Relaxed crystal structures

Gd2CoSi2 (C2/m), relaxed in r2SCAN:
{"group": "C2/m", "cell": {"a": 10.513, "b": 4.173, "c": 10.127, "beta": 119.47}, "sites": [["Gd", "4i", 0.0001, 0, 0.1737], ["Gd", "4i", 0.1891, 0, 0.6005], ["Co", "4i", 0.2728, 0, 0.1237], ["Si", "4i", 0.3458, 0, 0.9356], ["Si", "4i", 0.5017, 0, 0.6267]]}
